Relaxed point defects in Hf2KN3 (P63/mmc)

Each is one defect in a periodic cell, named by the atoms that it adds and removes. Nearby atoms may have rearranged, and its site needn't be the most stable one. Unless it was free, the lattice is the bulk crystal's, which may come from another functional.

One interstitial He atom (HeHf28K14N42), relaxed in r2SCAN with the lattice free:
85
Lattice="6.5202 5.6466 0 1.63 -8.47 0 0 0 -18.1103" pbc="T T T"
Hf 1.631 -6.581 -16.675
Hf 3.261 -3.757 -16.703
Hf 6.523 -3.756 -16.707
Hf 1.632 -0.935 -16.703
Hf 4.891 -0.936 -16.703
Hf 3.258 1.889 -16.707
Hf 6.522 1.886 -16.707
N 1.632 -4.692 -15.733
N 4.9 -4.693 -15.745
N 3.261 -1.876 -15.734
N 6.514 -1.879 -15.733
N 1.637 0.943 -15.733
N 4.882 0.952 -15.745
N 6.522 3.76 -15.745
He 1.631 -6.581 -13.638
K 3.464 -5.515 -13.585
K 1.662 -2.874 -13.588
K 4.925 -2.762 -13.588
K 3.196 0.008 -13.588
K 6.311 0.119 -13.585
K 4.891 2.83 -13.588
K 6.529 5.415 -13.585
N 1.632 -4.692 -11.443
N 4.9 -4.693 -11.429
N 3.261 -1.876 -11.441
N 6.515 -1.878 -11.443
N 1.636 0.943 -11.443
N 4.882 0.952 -11.429
N 6.522 3.76 -11.429
Hf 1.631 -6.581 -10.503
Hf 3.261 -3.757 -10.471
Hf 6.523 -3.756 -10.467
Hf 1.632 -0.935 -10.471
Hf 4.89 -0.936 -10.471
Hf 3.258 1.889 -10.467
Hf 6.522 1.886 -10.467
N 1.632 -8.464 -9.058
N 3.261 -5.639 -9.058
N 1.634 -2.819 -9.054
N 4.891 -2.814 -9.054
N 3.258 0.005 -9.054
N 6.521 0.005 -9.058
N 4.891 2.83 -9.049
Hf 1.632 -4.701 -7.639
Hf 4.892 -4.699 -7.634
Hf 3.261 -1.876 -7.634
Hf 6.522 -1.874 -7.639
Hf 1.629 0.947 -7.639
Hf 4.891 0.948 -7.634
Hf 6.521 3.77 -7.634
N 1.631 -6.581 -6.676
N 3.261 -3.759 -6.673
N 6.521 -3.757 -6.673
N 1.631 -0.934 -6.673
N 4.892 -0.935 -6.673
N 3.26 1.888 -6.673
N 6.522 1.888 -6.673
K 1.631 -8.462 -4.532
K 3.26 -5.641 -4.532
K 1.631 -2.818 -4.532
K 4.892 -2.816 -4.532
K 3.26 0.007 -4.532
K 6.522 0.006 -4.532
K 4.891 2.83 -4.531
N 1.631 -6.581 -2.389
N 3.261 -3.759 -2.392
N 6.521 -3.757 -2.391
N 1.631 -0.934 -2.392
N 4.892 -0.935 -2.392
N 3.26 1.888 -2.391
N 6.522 1.888 -2.391
Hf 1.632 -4.701 -1.426
Hf 4.892 -4.699 -1.43
Hf 3.261 -1.876 -1.43
Hf 6.522 -1.874 -1.426
Hf 1.629 0.947 -1.426
Hf 4.89 0.948 -1.43
Hf 6.521 3.77 -1.43
N 1.632 -8.463 -0.006
N 3.26 -5.639 -0.006
N 1.633 -2.818 -0.011
N 4.891 -2.815 -0.011
N 3.259 0.005 -0.011
N 6.521 0.005 -0.006
N 4.891 2.83 -0.015
